Relaxed crystal structures

LaCu5Ga3 (Cmcm), relaxed in r2SCAN:
{"group": "Cmcm", "cell": {"a": 3.993, "b": 12.395, "c": 11.77}, "sites": [["La", "4c", 0, 0.1798, 0.25], ["Cu", "8f", 0, 0.4551, 0.1464], ["Cu", "8f", 0, 0.8127, 0.0645], ["Cu", "4a", 0, 0, 0], ["Ga", "8f", 0, 0.6237, 0.0435], ["Ga", "4c", 0, 0.8964, 0.25]]}

LaCu6Si2 (Cmcm), no spin, relaxed in r2SCAN:
{"group": "Cmcm", "cell": {"a": 3.899, "b": 11.841, "c": 11.855}, "sites": [["La", "4c", 0, 0.1615, 0.25], ["Cu", "8f", 0, 0.4417, 0.1471], ["Cu", "8f", 0, 0.8053, 0.0541], ["Cu", "4a", 0, 0, 0], ["Si", "8f", 0, 0.6122, 0.0448], ["Cu", "4c", 0, 0.8773, 0.25]]}

LaCu5Al3 (Cmcm), relaxed in r2SCAN:
{"group": "Cmcm", "cell": {"a": 4.038, "b": 12.391, "c": 11.767}, "sites": [["La", "4c", 0, 0.1863, 0.25], ["Cu", "8f", 0, 0.4626, 0.1478], ["Cu", "8f", 0, 0.8138, 0.0697], ["Cu", "4a", 0, 0, 0], ["Al", "8f", 0, 0.6256, 0.0351], ["Al", "4c", 0, 0.9068, 0.25]]}

LaCu4Al4 (Cmcm), no spin, relaxed in r2SCAN:
{"group": "Cmcm", "cell": {"a": 4.134, "b": 12.603, "c": 11.609}, "sites": [["La", "4c", 0, 0.2005, 0.25], ["Cu", "8f", 0, 0.4764, 0.1404], ["Cu", "8f", 0, 0.8262, 0.0858], ["Al", "4a", 0, 0, 0], ["Al", "8f", 0, 0.6479, 0.0273], ["Al", "4c", 0, 0.936, 0.25]]}

LaCu4Si4 (Cmcm), no spin, relaxed in r2SCAN:
{"group": "Cmcm", "cell": {"a": 3.966, "b": 11.989, "c": 11.775}, "sites": [["La", "4c", 0, 0.1753, 0.25], ["Cu", "8f", 0, 0.4511, 0.1467], ["Cu", "8f", 0, 0.8155, 0.065], ["Si", "4a", 0, 0, 0], ["Si", "8f", 0, 0.6244, 0.0451], ["Si", "4c", 0, 0.8935, 0.25]]}
